Relaxed point defects in In2MgP4S12 (P2)

Each is one defect in a periodic cell, named by the atoms that it adds and removes. Nearby atoms may have rearranged, and its site needn't be the most stable one. Unless it was free, the lattice is the bulk crystal's, which may come from another functional.

In in place of one P atom (In7Mg3P11S36, charge -2), loosely relaxed in r2SCAN+rVV10:
57
Lattice="8.0193 0 -6.5165 0 10.5495 0 10.2091 0 6.6207" pbc="T T T"
In 8.105 3.309 -6.456
In 8.073 7.043 -6.474
P 7.977 10.54 -5.348
S 9.015 1.606 -4.753
S 8.647 5.222 -4.814
S 9.059 8.859 -4.841
S 6.06 10.498 -4.847
S 5.156 1.604 -1.73
S 8.069 10.456 -1.713
S 14.112 0.01 -1.597
S 11.13 1.618 -1.578
S 8.079 3.592 -1.586
S 14.161 3.647 -1.646
S 11.005 5.244 -1.595
S 14.245 7.06 -1.55
S 5.074 8.836 -1.603
S 11.136 8.873 -1.56
S 1.987 10.536 -1.59
S 4.966 5.203 -1.509
S 2.142 7.042 -1.532
S 8.151 7.024 -1.535
P 6.174 10.519 -1.134
P 12.217 0.015 -1.037
P 9.005 5.243 -1.04
P 15.119 5.277 -1.025
P 2.965 5.235 -0.868
In 12.152 7.096 0.049
Mg 9.118 9.016 0.023
In 5.884 3.231 0.144
In 12.179 3.273 0.075
In 5.997 7.045 0.127
Mg 3.1 8.973 0.089
Mg 15.199 9.012 0.066
P 6.128 0.014 1.092
P 9.164 5.263 1.161
P 15.17 5.253 1.177
P 12.106 10.545 1.193
S 4.233 0.1 1.613
S 7.295 1.576 1.566
S 10.061 7.046 1.649
S 7.196 8.872 1.626
S 15.967 3.528 1.709
S 10.12 3.612 1.737
In 3.055 5.229 1.701
S 13.164 5.26 1.673
S 15.99 7.043 1.702
S 13.198 8.862 1.684
S 10.213 10.508 1.739
S 13.164 1.612 1.766
S 7.221 5.243 1.753
S 4.132 7.357 1.768
S 4.262 3.269 1.984
S 12.21 3.645 4.938
S 9.233 1.628 5.005
S 9.064 5.253 4.956
S 9.219 8.853 5.047
P 10.297 0.009 5.564

In in place of one P atom (In7Mg3P11S36, charge +1, atomic moments summing to 0.7 μB), loosely relaxed in r2SCAN+rVV10:
57
Lattice="8.0193 0 -6.5165 0 10.5495 0 10.2091 0 6.6207" pbc="T T T"
In 7.975 7.105 -6.44
P 8.015 0.009 -5.378
S 9.27 8.944 -4.977
S 8.498 5.344 -4.774
S 6.129 10.35 -4.825
S 8.809 1.724 -4.626
In 10.598 3.993 -4.337
S 5.188 1.609 -1.808
S 8.233 3.635 -1.788
S 8.056 10.327 -1.782
S 14.172 3.691 -1.687
S 5.037 5.218 -1.667
S 14.079 0.108 -1.649
S 11.097 5.314 -1.648
S 8.256 7.097 -1.64
S 14.249 7.113 -1.613
S 4.998 8.861 -1.605
S 11.128 8.907 -1.599
S 11.053 1.651 -1.545
P 6.183 10.52 -1.206
P 12.191 0.052 -1.056
P 9.108 5.308 -1.135
P 15.091 5.339 -1.044
P 3.23 5.526 -0.698
S 2.413 3.676 -0.648
Mg 2.811 8.97 -0.427
In 6.256 3.24 -0.14
In 6.126 7.045 -0.131
In 12.161 7.181 0.045
Mg 15.193 9.079 -0.041
In 12.215 3.284 0.053
Mg 9.122 8.998 0.068
In 17.933 3.441 0.326
P 6.299 0.09 1.01
P 9.17 5.269 1.082
S 3.795 6.424 1.109
P 12.102 0.008 1.178
P 15.071 5.317 1.17
S 7.615 1.521 1.367
S 7.151 5.248 1.543
S 4.326 0.657 1.628
S 13.068 5.31 1.64
S 9.978 7.056 1.642
S 13.245 8.903 1.644
S 10.081 3.62 1.691
S 15.909 7.094 1.71
S 6.919 8.814 1.672
S 13.133 1.637 1.762
S 15.762 3.548 1.757
S 10.227 10.433 1.786
S 4.789 2.629 1.993
S 12.254 6.884 4.937
S 12.168 0.315 4.953
S 9.057 5.312 4.974
S 9.299 8.943 5.004
S 9.148 1.752 5.053
P 10.278 0.161 5.537

In in place of one P atom (In7Mg3P11S36, charge -1, atomic moments summing to 0.6 μB), loosely relaxed in r2SCAN+rVV10:
57
Lattice="8.0193 0 -6.5165 0 10.5495 0 10.2091 0 6.6207" pbc="T T T"
In 8.059 3.3 -6.475
In 8.065 7.036 -6.45
P 7.971 10.536 -5.344
S 8.643 5.191 -4.795
S 9.061 8.859 -4.822
S 6.059 10.495 -4.832
S 8.985 1.62 -4.746
S 5.122 1.607 -1.711
S 14.148 3.652 -1.672
S 8.063 10.49 -1.69
S 14.105 0.02 -1.59
S 11.115 1.621 -1.568
S 8.132 3.592 -1.631
S 11.018 5.256 -1.612
S 14.245 7.068 -1.563
S 5.055 8.866 -1.583
S 11.132 8.874 -1.556
S 1.985 10.528 -1.582
S 4.973 5.2 -1.514
S 2.148 7.013 -1.503
S 8.143 7.037 -1.543
P 9.025 5.266 -1.061
P 6.169 10.54 -1.126
P 12.211 0.016 -1.028
P 15.111 5.287 -1.039
P 2.97 5.201 -0.864
In 6.042 3.263 0.021
Mg 9.117 9.019 0.03
In 12.187 3.264 0.079
In 5.99 7.071 0.095
In 12.163 7.109 0.057
Mg 3.062 8.967 0.091
Mg 15.2 9.019 0.071
P 6.161 0.05 1.103
P 9.17 5.263 1.145
P 15.159 5.243 1.166
P 12.098 10.545 1.203
S 7.302 1.615 1.601
S 10.041 7.048 1.646
S 4.231 0.163 1.674
S 15.949 3.513 1.692
S 10.105 3.609 1.726
In 3.037 5.17 1.691
S 7.206 5.263 1.704
S 13.151 5.255 1.663
S 15.987 7.025 1.705
S 7.159 8.899 1.66
S 13.195 8.863 1.693
S 13.153 1.612 1.78
S 4.141 7.322 1.78
S 10.204 10.499 1.752
S 4.386 3.18 1.979
S 12.217 3.615 4.945
S 9.223 1.61 4.99
S 9.061 5.253 4.954
S 9.222 8.839 5.057
P 10.291 -0.001 5.566

In in place of one S atom (In7Mg3P12S35, charge +1), loosely relaxed in r2SCAN+rVV10:
57
Lattice="8.0193 0 -6.5165 0 10.5495 0 10.2091 0 6.6207" pbc="T T T"
P 7.966 0.058 -5.408
S 8.977 5.368 -4.956
S 6.064 0.062 -4.867
S 9.034 8.916 -4.9
S 9.002 1.703 -4.829
S 8.337 3.631 -1.892
S 2.132 7.007 -1.664
S 8.019 0.025 -1.644
S 14.07 0.086 -1.589
S 5.031 1.611 -1.621
S 2.053 3.58 -1.626
S 11.13 5.308 -1.593
S 8.18 7.048 -1.618
S 14.244 7.067 -1.57
S 5.04 8.847 -1.647
S 11.132 8.869 -1.55
S 11.044 1.623 -1.477
S 14.232 3.599 -1.54
S 4.97 5.19 -1.527
P 9.132 5.318 -1.137
P 6.115 10.52 -1.128
P 12.189 0.005 -0.994
P 2.952 5.244 -0.997
P 15.139 5.318 -1.021
In 6.472 3.177 -0.285
In 5.998 7.057 0.022
Mg 2.983 8.966 -0.047
Mg 9.1 9.004 0.018
In 18.188 3.343 0.09
In 12.171 7.124 0.1
Mg 15.195 9.09 0.081
In 12.208 3.309 0.154
P 9.153 5.22 1.08
P 6.045 10.491 1.102
P 12.071 0.002 1.234
P 3.008 5.25 1.196
P 15.223 5.313 1.188
S 7.127 5.122 1.525
S 3.903 7.098 1.588
S 7.108 8.814 1.637
S 7.092 1.594 1.668
S 10.048 3.558 1.683
S 13.222 5.284 1.72
S 9.977 6.992 1.66
S 16.072 7.088 1.702
S 13.19 8.876 1.711
S 4.141 10.447 1.696
S 13.123 1.618 1.823
S 16.108 3.631 1.762
S 10.168 10.478 1.752
In 4.306 2.634 2.595
S 12.166 0 4.946
S 9.208 1.667 4.912
S 9.079 5.281 4.922
S 9.172 8.91 4.99
P 10.269 0.057 5.496
In 10.204 7.144 6.571

In in place of one S atom (In7Mg3P12S35, charge +3), loosely relaxed in r2SCAN+rVV10:
57
Lattice="8.0193 0 -6.5165 0 10.5495 0 10.2091 0 6.6207" pbc="T T T"
In 8.012 7.071 -6.486
P 8.036 10.514 -5.38
S 9.065 5.209 -4.856
S 6.163 0.034 -4.78
S 9.117 8.851 -4.848
S 8.932 1.742 -4.717
S 8.39 3.657 -1.853
S 11.168 1.711 -1.755
S 14.136 0.049 -1.698
S 4.937 1.607 -1.576
S 2.102 3.454 -1.591
S 14.222 3.682 -1.638
S 11.143 5.37 -1.619
S 8.162 7.094 -1.587
S 14.309 7.126 -1.578
S 5.113 8.82 -1.558
S 11.122 8.909 -1.616
S 7.994 0.212 -1.45
S 5.011 5.188 -1.529
S 2.147 6.863 -1.541
P 12.248 0.026 -1.147
P 9.157 5.375 -1.119
P 6.072 0.027 -1.048
P 3.021 5.095 -0.958
P 15.152 5.35 -1.045
In 6.453 3.26 -0.38
Mg 2.966 8.854 -0.137
Mg 9.137 9.049 0.036
In 12.236 3.447 0.074
In 6.087 7.05 0.129
In 12.211 7.197 0.054
Mg 15.238 9.132 0.066
P 12.098 0.123 1.101
P 9.212 5.272 1.09
P 15.236 5.328 1.17
P 5.924 10.517 1.181
P 3.063 5.028 1.257
S 13.21 1.708 1.641
S 10.1 3.581 1.63
S 7.199 5.167 1.566
S 13.196 8.991 1.629
S 10.203 0.091 1.652
S 16.113 3.634 1.743
S 13.248 5.36 1.712
S 10.032 7.055 1.658
S 16.129 7.086 1.718
S 7.135 8.976 1.747
S 4.009 6.79 1.765
S 4.013 10.161 1.774
S 6.341 1.893 1.865
In 3.524 2.131 2.16
S 9.123 5.301 4.932
S 12.219 0.012 4.966
S 9.204 1.601 4.955
S 9.254 8.874 5.028
P 10.324 0.025 5.519
In 10.102 3.363 6.545

In in place of one S atom (In7Mg3P12S35, charge +5), loosely relaxed in r2SCAN+rVV10:
57
Lattice="8.0193 0 -6.5165 0 10.5495 0 10.2091 0 6.6207" pbc="T T T"
In 7.953 6.981 -6.384
P 8.022 10.466 -5.371
S 9.054 1.658 -4.874
S 9.118 5.138 -4.853
S 6.154 0.042 -4.794
S 9.141 8.829 -4.814
S 5.775 3.595 -4.634
S 11.176 1.575 -1.682
S 8.233 3.582 -1.653
S 14.25 3.55 -1.551
S 5.033 5.209 -1.633
S 11.119 5.236 -1.553
S 11.223 8.815 -1.622
S 2.054 10.407 -1.596
S 14.166 10.542 -1.556
S 8.051 0.029 -1.546
S 5.144 1.637 -1.474
S 8.225 7.03 -1.546
S 14.346 7.022 -1.518
S 5.066 8.847 -1.427
P 3.046 5.231 -1.139
P 12.25 10.534 -1.056
P 15.124 5.23 -0.962
P 9.152 5.258 -1.021
P 6.183 10.487 -0.978
In 2.838 1.886 -0.218
In 6.165 6.967 0.021
Mg 2.922 8.583 -0.048
Mg 9.311 8.889 -0.004
In 12.142 3.196 0.051
In 6.373 3.401 0.057
In 12.216 7.106 0.077
Mg 15.181 9.042 0.144
In 17.66 3.168 0.21
P 3.036 5.194 1.074
P 9.223 5.235 1.197
P 6.55 10.529 1.228
P 12.09 10.534 1.178
P 15.142 5.286 1.261
S 4.048 3.475 1.586
S 4.021 6.891 1.649
S 7.195 5.248 1.723
S 13.159 5.264 1.728
S 10.035 7.021 1.729
S 13.182 8.86 1.731
S 10.176 10.462 1.724
S 13.12 1.607 1.789
S 10.062 3.536 1.765
S 16.084 7.031 1.793
S 7.069 1.681 1.998
S 7.066 8.789 1.951
S 9.314 1.543 4.837
S 12.215 3.625 4.805
S 12.257 6.907 4.943
S 9.271 8.773 5.023
S 9.135 5.156 5.102
P 10.258 10.47 5.535

In in place of one S atom (In7Mg3P12S35, charge -1), loosely relaxed in r2SCAN+rVV10:
57
Lattice="8.0193 0 -6.5165 0 10.5495 0 10.2091 0 6.6207" pbc="T T T"
P 8.005 0.045 -5.415
S 9.021 5.311 -5.018
S 6.105 0.008 -4.873
S 9.086 8.908 -4.917
S 9.013 1.702 -4.827
S 4.848 5.422 -1.873
S 5.107 1.48 -1.822
S 14.025 0.079 -1.609
S 8.119 3.578 -1.58
S 8.231 6.989 -1.557
S 14.222 7.056 -1.561
S 5.086 8.773 -1.62
S 8.065 10.422 -1.638
S 14.211 3.59 -1.534
S 11.073 5.209 -1.527
S 11.117 8.847 -1.533
S 10.968 1.577 -1.403
P 2.951 5.326 -1.143
P 6.146 10.487 -1.139
P 9.06 5.202 -1.013
P 15.126 5.299 -1.033
P 12.151 10.539 -0.975
Mg 3.049 8.957 -0.078
In 5.762 3.301 0.028
In 6.044 6.949 -0.026
Mg 15.192 9.113 0.043
In 12.163 7.09 0.086
Mg 9.097 8.961 0.105
In 12.112 3.304 0.167
P 3.072 5.132 1.071
P 6.108 10.479 1.101
P 9.174 5.276 1.199
P 15.247 5.3 1.17
P 12.1 10.535 1.247
S 3.947 6.962 1.554
S 7.068 8.733 1.632
S 4.163 10.452 1.641
S 7.171 1.476 1.735
S 16.165 3.638 1.733
S 13.258 5.272 1.702
S 10.11 7.046 1.68
S 16.087 7.093 1.671
S 13.243 8.872 1.698
S 13.161 1.618 1.782
S 10.106 3.624 1.826
S 7.234 5.305 1.761
S 10.209 10.489 1.803
In 4.282 2.666 2.595
S 9.204 1.668 4.936
S 12.241 3.647 4.865
S 9.062 5.295 4.917
S 12.186 0.055 4.955
S 12.224 7.091 4.963
S 9.175 8.925 4.987
P 10.287 0.061 5.494
In 10.249 3.36 6.565
In 10.203 7.135 6.6

In in place of one S atom (In7Mg3P12S35, charge +2, atomic moments summing to 0.7 μB), loosely relaxed in r2SCAN+rVV10:
57
Lattice="8.0193 0 -6.5165 0 10.5495 0 10.2091 0 6.6207" pbc="T T T"
In 8.018 7.105 -6.515
P 7.975 10.536 -5.386
S 9.046 5.295 -4.903
S 9.075 8.881 -4.855
S 6.087 0.009 -4.822
S 8.907 1.713 -4.743
S 8.348 3.662 -1.859
S 14.119 0.04 -1.639
S 8.016 0.121 -1.555
S 4.99 1.61 -1.599
S 11.13 1.656 -1.636
S 2.097 3.526 -1.575
S 14.205 3.649 -1.629
S 11.134 5.34 -1.613
S 2.146 6.95 -1.611
S 8.178 7.089 -1.593
S 14.288 7.093 -1.563
S 5.087 8.842 -1.593
S 11.128 8.889 -1.586
S 5.008 5.2 -1.505
P 6.104 0.006 -1.077
P 12.234 0.005 -1.072
P 9.146 5.363 -1.123
P 3 5.193 -0.97
P 15.144 5.317 -1.044
In 6.46 3.224 -0.32
Mg 2.978 8.89 -0.083
Mg 9.132 9.045 0.027
In 12.225 3.366 0.088
In 6.067 7.081 0.091
In 12.19 7.162 0.074
Mg 15.214 9.081 0.069
P 9.189 5.258 1.089
P 12.086 0.068 1.164
P 3.065 5.182 1.233
P 15.23 5.306 1.17
P 6.031 10.538 1.156
S 10.083 3.575 1.644
S 7.168 5.17 1.552
S 10.186 0.035 1.7
S 13.172 1.668 1.728
S 16.124 3.627 1.749
S 13.235 5.309 1.697
S 3.955 7.012 1.653
S 10.011 7.034 1.659
S 16.097 7.076 1.698
S 7.151 8.917 1.705
S 13.184 8.933 1.678
S 6.751 1.779 1.811
S 4.109 10.27 1.757
In 3.599 2.237 2.22
S 9.213 1.624 4.929
S 9.109 5.28 4.937
S 12.197 0.007 4.98
S 9.223 8.878 5.002
P 10.295 0.029 5.516
In 10.133 3.344 6.57

In in place of one S atom (In7Mg3P12S35, charge +4, atomic moments summing to 0.6 μB), loosely relaxed in r2SCAN+rVV10:
57
Lattice="8.0193 0 -6.5165 0 10.5495 0 10.2091 0 6.6207" pbc="T T T"
In 7.967 6.996 -6.407
P 8.024 10.469 -5.392
S 9.094 1.63 -4.896
S 9.112 5.125 -4.858
S 6.149 0.033 -4.841
S 9.146 8.827 -4.839
S 5.821 3.611 -4.676
S 2.058 6.902 -1.652
S 11.133 1.604 -1.628
S 8.25 3.58 -1.648
S 14.254 3.554 -1.552
S 5.032 5.185 -1.603
S 11.12 5.252 -1.551
S 8.226 7.017 -1.568
S 11.145 8.85 -1.551
S 2.071 10.394 -1.599
S 8.017 10.548 -1.568
S 14.113 10.538 -1.608
S 5.168 1.643 -1.496
S 14.306 7.025 -1.529
S 5.053 8.825 -1.481
P 3.059 5.219 -1.115
P 12.211 0.004 -1.046
P 15.114 5.244 -0.967
P 9.143 5.267 -1.025
P 6.176 10.464 -0.91
In 2.936 1.85 -0.225
In 6.174 7.008 0.048
Mg 2.988 8.59 -0.032
In 6.456 3.289 0.131
In 12.148 3.252 0.061
In 12.177 7.116 0.087
Mg 9.156 8.963 0.076
Mg 15.187 9.032 0.084
In 17.792 3.237 0.204
P 3.052 5.169 1.094
P 12.111 0.013 1.188
P 9.227 5.244 1.193
P 15.17 5.297 1.252
P 6.069 10.486 1.327
S 4.045 3.448 1.625
S 7.213 5.22 1.72
S 13.192 5.286 1.748
S 4.012 6.863 1.69
S 10.05 7.027 1.731
S 13.192 8.882 1.723
S 13.141 1.635 1.783
S 10.105 3.567 1.781
S 16.095 7.056 1.774
S 7.106 8.753 1.762
S 10.2 10.457 1.798
S 7.194 1.54 1.87
S 9.338 1.577 4.854
S 12.201 3.603 4.86
S 9.282 8.793 4.994
S 9.117 5.189 5.07
P 10.278 10.489 5.519

P in place of one Mg atom (In6Mg2P13S36, charge +1), loosely relaxed in r2SCAN+rVV10:
57
Lattice="8.0193 0 -6.5165 0 10.5495 0 10.2091 0 6.6207" pbc="T T T"
P 7.962 0.043 -5.322
S 9.157 8.929 -4.903
S 8.974 1.675 -4.757
S 5.965 3.594 -4.848
S 9.126 5.235 -4.848
S 6.062 10.474 -4.829
S 5.123 1.67 -1.736
S 8.044 10.487 -1.652
S 11.165 1.603 -1.644
S 2.081 3.537 -1.649
S 8.131 3.596 -1.638
S 14.216 3.583 -1.609
S 4.967 5.234 -1.633
S 11.047 5.24 -1.568
S 8.167 7.034 -1.555
S 11.124 8.844 -1.554
S 4.957 8.925 -1.595
S 14.112 10.499 -1.615
S 14.291 7.022 -1.546
S 2.097 0.032 -1.438
P 6.139 0.039 -1.169
P 2.973 5.227 -1.092
P 15.151 5.238 -1.029
P 9.056 5.253 -1.04
P 12.214 10.536 -1.049
In 0.003 3.312 0.002
In 6.069 3.31 0.021
In 0.069 7.035 0.019
In 6.009 7.047 0.012
P 3.034 9.185 0.02
In 12.146 3.254 0.066
In 12.153 7.077 0.072
Mg 9.113 8.978 0.071
Mg 15.19 8.978 0.062
P 6.005 10.54 1.043
P 3.1 5.228 1.125
P 9.149 5.242 1.163
P 15.25 5.25 1.175
P 12.093 10.538 1.183
S 3.979 0.038 1.466
S 7.005 8.854 1.64
S 3.993 3.54 1.681
S 10.08 3.585 1.746
S 7.156 5.231 1.683
S 13.26 5.242 1.707
S 4.01 6.937 1.724
S 10.012 7.025 1.682
S 16.138 7.034 1.684
S 13.187 8.849 1.694
S 10.196 10.499 1.748
S 6.912 1.604 1.784
S 13.138 1.609 1.774
S 9.369 1.6 4.866
S 12.273 6.936 4.926
S 9.125 5.224 4.964
S 9.284 8.848 5.017
P 10.282 10.538 5.604

P in place of one Mg atom (In6Mg2P13S36, charge +3), loosely relaxed in r2SCAN+rVV10:
57
Lattice="8.0193 0 -6.5165 0 10.5495 0 10.2091 0 6.6207" pbc="T T T"
P 8.036 0.054 -5.405
S 9.239 8.855 -5.043
S 9.08 5.281 -4.874
S 9.055 1.672 -4.839
S 5.964 3.584 -4.841
S 6.176 10.395 -4.817
S 7.907 10.386 -1.687
S 11.143 1.595 -1.64
S 5.032 1.673 -1.646
S 8.138 3.579 -1.638
S 14.233 3.55 -1.605
S 11.061 5.23 -1.568
S 5.017 5.281 -1.609
S 8.21 7.029 -1.563
S 14.281 7.01 -1.571
S 11.116 8.844 -1.555
S 14.106 10.503 -1.625
S 2.193 7.199 -1.509
S 2.155 10.371 -1.459
S 4.85 8.853 -1.436
P 6.053 0.054 -1.085
P 3.042 5.321 -1.087
P 12.208 10.538 -1.051
P 9.082 5.233 -1.03
P 15.125 5.227 -1.041
In 6.138 3.306 0.029
P 3.036 8.965 0.021
Mg 15.154 8.992 0.047
In 12.151 3.228 0.07
In 18.166 3.302 0.101
In 6.188 7.004 0.065
In 18.124 7.003 0.067
In 12.151 7.079 0.072
Mg 9.151 8.999 0.08
P 3.031 5.327 1.111
P 5.967 10.491 1.121
P 9.179 5.233 1.178
P 15.226 5.234 1.168
P 12.103 10.538 1.184
S 3.875 7.217 1.522
S 3.917 10.381 1.487
S 10.069 3.556 1.748
S 7.166 5.193 1.708
S 13.247 5.233 1.706
S 10.021 7.018 1.707
S 16.098 7.032 1.691
S 13.196 8.846 1.691
S 7.053 8.857 1.686
S 13.166 1.597 1.779
S 4.094 3.821 1.811
S 10.202 10.509 1.753
S 6.723 1.608 1.903
S 9.566 1.606 4.741
S 12.208 3.79 4.854
S 9.12 5.191 4.945
S 9.233 8.851 4.963
P 10.316 10.488 5.527

P in place of one Mg atom (In6Mg2P13S36, charge -1), loosely relaxed in r2SCAN+rVV10:
57
Lattice="8.0193 0 -6.5165 0 10.5495 0 10.2091 0 6.6207" pbc="T T T"
In 8.008 3.498 -6.503
P 7.968 0.16 -5.318
S 8.891 1.83 -4.751
S 9.278 9.179 -4.782
S 6.088 10.426 -4.802
S 9.263 5.085 -4.676
S 2.358 6.991 -1.849
S 5.157 1.635 -1.744
S 11.128 1.572 -1.651
S 5.014 8.914 -1.679
S 2.046 3.617 -1.645
S 8.161 3.578 -1.625
S 14.104 3.568 -1.609
S 5.044 5.146 -1.597
S 11.034 5.247 -1.577
S 8.161 7.025 -1.561
S 8.083 10.506 -1.617
S 14.091 10.484 -1.592
S 14.247 7.011 -1.545
S 11.117 8.82 -1.544
S 2.055 0.049 -1.347
P 6.156 10.542 -1.185
P 3.026 5.282 -1.121
P 15.098 5.202 -1.05
P 9.061 5.255 -1.049
P 12.189 10.522 -1.045
In 5.933 7.079 -0.057
In 6.104 3.289 0.019
In 0.108 7.056 -0.018
In 12.106 3.232 0.071
In 12.157 7.048 0.087
Mg 9.097 8.94 0.067
Mg 15.225 8.928 0.059
P 2.913 9.291 0.212
P 6.043 10.53 1.029
P 3.128 5.174 1.132
P 9.119 5.246 1.157
P 15.152 5.263 1.173
P 12.072 10.514 1.179
S 4.034 0.105 1.557
S 4.089 3.49 1.626
S 6.998 8.827 1.635
S 10.009 3.563 1.723
S 13.142 5.143 1.654
S 7.142 5.273 1.658
S 4.051 6.883 1.736
S 10.004 7.016 1.681
S 13.178 8.848 1.693
S 10.17 10.484 1.729
S 7.013 1.563 1.751
S 13.104 1.574 1.792
S 16.124 3.619 1.751
S 15.889 7.018 1.773
S 8.992 5.152 4.838
S 9.356 1.748 4.911
S 9.194 9.048 4.894
P 10.2 0.08 5.597

P in place of one Mg atom (In6Mg2P13S36, charge -3), relaxed in r2SCAN+rVV10:
57
Lattice="8.0193 0 -6.5165 0 10.5495 0 10.2091 0 6.6207" pbc="T T T"
In 7.988 3.455 -6.461
P 7.984 0.064 -5.283
S 9.25 9.101 -4.772
S 6.07 10.398 -4.806
S 8.863 1.762 -4.724
S 9.213 4.939 -4.621
S 4.87 4.94 -1.847
S 5.242 1.791 -1.743
S 8.429 7.033 -1.667
S 4.816 9.155 -1.718
S 8.021 10.418 -1.651
S 11.167 1.56 -1.647
S 8.186 3.622 -1.627
S 14.156 3.552 -1.589
S 14.268 7.011 -1.554
S 14.118 10.469 -1.567
S 11.144 5.146 -1.536
S 11.105 8.845 -1.544
S 2.03 0.095 -1.406
P 6.109 0.092 -1.178
P 2.996 5.249 -1.151
P 15.132 5.209 -1.057
P 9.149 5.271 -1.056
P 12.211 10.508 -1.033
In 5.885 7.027 -0.114
In 6.115 3.464 0.013
P 3.044 9.252 0.003
In 12.153 3.223 0.084
In 0.233 7.003 0.052
In 12.151 7.034 0.054
Mg 9.048 8.898 0.084
Mg 15.253 8.891 0.071
P 6.083 0.035 1.041
P 3.062 5.228 1.161
P 9.165 5.203 1.171
P 15.165 5.256 1.168
P 12.099 10.498 1.187
S 4.041 0.056 1.462
S 4.102 3.565 1.61
S 6.976 1.68 1.722
S 10.117 3.531 1.715
S 16.097 3.587 1.739
S 13.175 5.153 1.677
S 10.042 6.993 1.68
S 13.194 8.826 1.69
S 7.041 8.955 1.712
S 10.195 10.456 1.731
S 13.14 1.552 1.803
S 7.266 5.18 1.794
S 15.944 7.001 1.761
S 3.771 6.933 1.9
S 12.572 6.978 4.695
S 9.013 5.166 4.852
S 9.299 1.684 4.951
S 12.121 3.618 4.998
S 9.244 8.96 4.963
P 10.197 0.045 5.638

P in place of one Mg atom (In6Mg2P13S36, charge +2, atomic moments summing to 0.7 μB), loosely relaxed in r2SCAN+rVV10:
57
Lattice="8.0193 0 -6.5165 0 10.5495 0 10.2091 0 6.6207" pbc="T T T"
P 8.001 0.052 -5.355
S 9.215 8.906 -4.98
S 9.109 5.258 -4.858
S 9.02 1.675 -4.791
S 5.968 3.592 -4.846
S 6.119 10.436 -4.818
S 5.071 1.67 -1.698
S 7.972 10.431 -1.679
S 11.155 1.598 -1.641
S 8.129 3.586 -1.635
S 14.223 3.569 -1.609
S 11.045 5.239 -1.572
S 4.986 5.258 -1.622
S 2.119 7.043 -1.627
S 14.286 7.017 -1.56
S 11.121 8.841 -1.552
S 14.109 10.5 -1.622
S 8.171 7.031 -1.549
S 4.88 8.902 -1.504
S 2.116 10.49 -1.461
P 6.092 0.049 -1.134
P 2.999 5.269 -1.091
P 12.212 10.535 -1.05
P 9.061 5.244 -1.034
P 15.139 5.234 -1.034
In 6.092 3.313 0.018
P 3.038 9.156 0.017
In 12.15 3.247 0.064
In 18.207 3.313 0.11
In 6.08 7.015 0.058
In 12.153 7.074 0.073
Mg 9.131 8.985 0.074
Mg 15.174 8.983 0.054
P 3.075 5.273 1.12
P 6.007 10.517 1.075
P 9.165 5.237 1.172
P 15.242 5.247 1.171
P 12.098 10.538 1.182
S 3.963 10.492 1.491
S 4.037 3.645 1.724
S 10.081 3.573 1.747
S 7.162 5.207 1.699
S 13.259 5.242 1.713
S 10.017 7.022 1.694
S 16.131 7.035 1.682
S 3.952 7.05 1.652
S 13.19 8.847 1.689
S 7.033 8.854 1.664
S 10.199 10.503 1.748
S 6.843 1.606 1.832
S 13.152 1.604 1.77
S 9.446 1.602 4.813
S 12.253 3.634 4.931
S 9.123 5.204 4.953
S 9.259 8.848 4.989
P 10.281 10.515 5.573
In 10.21 7.011 6.6

P in place of one In atom (In5Mg3P13S36, charge +2), relaxed in r2SCAN+rVV10:
57
Lattice="8.0193 0 -6.5165 0 10.5495 0 10.2091 0 6.6207" pbc="T T T"
P 7.905 10.489 -5.408
S 9.008 5.397 -4.974
S 8.929 8.651 -5.036
S 6.026 10.541 -4.86
S 9.047 1.481 -4.806
S 5.051 1.62 -1.67
S 11.234 1.636 -1.668
S 8.114 3.617 -1.68
S 2.043 3.552 -1.649
S 14.334 3.636 -1.649
S 11.076 5.23 -1.555
S 4.878 5.299 -1.63
S 8.214 7.035 -1.572
S 5.062 8.838 -1.611
S 11.134 8.867 -1.567
S 8.021 10.537 -1.634
S 14.149 10.509 -1.596
S 1.893 7.024 -1.498
S 14.274 7.064 -1.54
P 6.12 0.007 -1.088
P 2.912 5.239 -1.053
P 9.067 5.248 -1.053
P 15.19 5.319 -1.052
P 12.236 10.543 -1.058
In 6.06 3.265 0.012
In 6.109 7.1 0.037
Mg 3.063 8.996 -0.017
In 12.153 3.263 0.071
In 12.124 7.097 0.074
Mg 9.114 9.033 0.056
Mg 15.161 8.999 0.102
P 15.318 5.238 1.146
P 3.04 5.319 1.142
P 5.986 -0.001 1.154
P 12.111 0.012 1.186
P 9.154 5.246 1.155
S 16.329 7.025 1.589
S 3.946 7.069 1.631
S 13.186 1.63 1.748
S 3.896 3.64 1.745
S 16.191 3.553 1.738
S 7.148 5.233 1.66
S 13.356 5.299 1.732
S 10.017 7.03 1.673
S 13.173 8.847 1.713
S 7.092 8.878 1.677
S 4.07 10.506 1.688
S 10.212 10.545 1.737
S 6.979 1.649 1.763
S 10.1 3.61 1.775
S 9.165 1.479 4.915
S 12.197 0.001 4.956
S 9.221 5.397 5.062
S 9.299 8.651 5.133
P 10.319 10.492 5.506
In 10.214 3.188 6.613
P 10.205 7.111 6.618
